Relaxed surfaces of TlCuHfS3 (Cmcm)

Miller indices refer to the conventional cell with roughly a = 3.7 Å, b = 14.3 Å, c = 9.7 Å. A slab's termination, or an adsorbate's site, needn't be the most stable one. Unless it was free, the lattice is the bulk crystal's, which may come from another functional.

A (130) slab with O added as an adsorbate (6 Cu, 6 Hf, 1 O, 18 S and 6 Tl atoms), relaxed in RPBE with the first 23 atoms held:
37
Lattice="9.36 0 0 0 9.8964 0 0 0 23.359" pbc="T T F"
Tl 0.957 2.474 6.83
Cu 6.444 2.474 6.825
Tl 8.401 7.422 6.858
S 7.281 0.432 7.012
S 4.157 2.474 6.975
S 7.281 4.516 7.012
S 5.415 7.422 7.527
Hf 4.958 0.066 7.752
Hf 4.958 4.882 7.752
S 2.415 5.394 7.895
S 2.415 9.45 7.895
Cu 3.269 7.422 8.602
Cu 4.117 2.474 9.351
Tl 7.776 2.474 9.793
S 1.824 2.474 9.895
S 5.076 0.512 10.154
S 5.076 4.436 10.154
Hf 2.525 0 10.429
Hf 2.525 4.948 10.429
S 9.334 5.46 10.705
S 9.334 9.384 10.705
S 3.226 7.422 10.964
Tl 6.634 7.422 11.066
Cu 0.921 7.437 11.505
Cu 1.782 2.423 12.261
S 2.733 0.46 12.996
S 8.878 2.497 12.991
S 2.598 4.447 12.969
Hf 0.042 5.032 13.075
Hf 0.296 0.051 13.262
S 7.037 5.412 13.727
S 0.857 7.316 13.901
Tl 6.053 2.469 14.092
Tl 3.944 6.976 14.088
Cu 7.927 7.394 14.15
S 7.439 9.473 14.654
O 8.971 0.164 15.153

A (130) slab with O added as an adsorbate (6 Cu, 6 Hf, 1 O, 18 S and 6 Tl atoms), relaxed in RPBE with the first 23 atoms held:
37
Lattice="9.36 0 0 0 9.8964 0 0 0 23.359" pbc="T T F"
Tl 0.957 2.474 6.83
Cu 6.444 2.474 6.825
Tl 8.401 7.422 6.858
S 7.281 0.432 7.012
S 4.157 2.474 6.975
S 7.281 4.516 7.012
S 5.415 7.422 7.527
Hf 4.958 0.066 7.752
Hf 4.958 4.882 7.752
S 2.415 5.394 7.895
S 2.415 9.45 7.895
Cu 3.269 7.422 8.602
Cu 4.117 2.474 9.351
Tl 7.776 2.474 9.793
S 1.824 2.474 9.895
S 5.076 0.512 10.154
S 5.076 4.436 10.154
Hf 2.525 0 10.429
Hf 2.525 4.948 10.429
S 9.334 5.46 10.705
S 9.334 9.384 10.705
S 3.226 7.422 10.964
Tl 6.634 7.422 11.066
Cu 0.928 7.424 11.49
Cu 1.51 2.724 12.104
O 2.517 0.426 12.443
S 2.65 4.492 12.951
Hf 0.068 5.021 13.108
Hf 0.19 9.788 13.198
S 9.042 2.434 13.386
S 7.099 5.352 13.806
S 0.882 7.314 13.876
Tl 6.011 2.399 13.969
Cu 7.944 7.384 14.048
S 7.273 9.484 14.013
S 2.559 0.353 14.156
Tl 3.994 7.259 14.184

A (130) slab with O added as an adsorbate (6 Cu, 6 Hf, 1 O, 18 S and 6 Tl atoms), relaxed in RPBE with the first 23 atoms held:
37
Lattice="9.36 0 0 0 9.8964 0 0 0 23.359" pbc="T T F"
Tl 0.957 2.474 6.83
Cu 6.444 2.474 6.825
Tl 8.401 7.422 6.858
S 7.281 0.432 7.012
S 4.157 2.474 6.975
S 7.281 4.516 7.012
S 5.415 7.422 7.527
Hf 4.958 0.066 7.752
Hf 4.958 4.882 7.752
S 2.415 5.394 7.895
S 2.415 9.45 7.895
Cu 3.269 7.422 8.602
Cu 4.117 2.474 9.351
Tl 7.776 2.474 9.793
S 1.824 2.474 9.895
S 5.076 0.512 10.154
S 5.076 4.436 10.154
Hf 2.525 0 10.429
Hf 2.525 4.948 10.429
S 9.334 5.46 10.705
S 9.334 9.384 10.705
S 3.226 7.422 10.964
Tl 6.634 7.422 11.066
Cu 0.941 7.43 11.513
Cu 1.718 2.469 12.29
S 2.676 0.482 13.005
S 2.595 4.469 12.951
Hf 0.242 0.038 13.104
S 8.868 2.446 13.146
Hf 0.091 5.073 13.096
S 7.1 5.476 13.735
S 0.928 7.405 13.877
Tl 5.688 2.657 13.951
Cu 7.999 7.443 14.166
Tl 4.785 8.277 14.823
O 6.381 0.351 14.88
S 7.841 9.48 14.945

A (130) slab (6 Cu, 6 Hf, 18 S and 6 Tl atoms), relaxed in RPBE with the first 23 atoms held:
36
Lattice="9.36 0 0 0 9.8964 0 0 0 23.359" pbc="T T F"
Tl 0.957 2.474 6.83
Cu 6.444 2.474 6.825
Tl 8.401 7.422 6.858
S 7.281 0.432 7.012
S 4.157 2.474 6.975
S 7.281 4.516 7.012
S 5.415 7.422 7.527
Hf 4.958 0.066 7.752
Hf 4.958 4.882 7.752
S 2.415 5.394 7.895
S 2.415 9.45 7.895
Cu 3.269 7.422 8.602
Cu 4.117 2.474 9.351
Tl 7.776 2.474 9.793
S 1.824 2.474 9.895
S 5.076 0.512 10.154
S 5.076 4.436 10.154
Hf 2.525 0 10.429
Hf 2.525 4.948 10.429
S 9.334 5.46 10.705
S 9.334 9.384 10.705
S 3.226 7.422 10.964
Tl 6.634 7.422 11.066
Cu 0.935 7.422 11.508
Cu 1.783 2.467 12.258
S 2.639 0.441 12.962
S 2.636 4.498 12.963
Hf 0.092 5.018 13.107
Hf 0.099 9.83 13.107
S 9.006 2.474 13.356
S 7.126 5.381 13.839
S 0.897 7.419 13.885
S 7.138 9.46 13.85
Tl 4.094 7.336 14.021
Cu 7.972 7.417 14.038
Tl 6.045 2.45 14.093
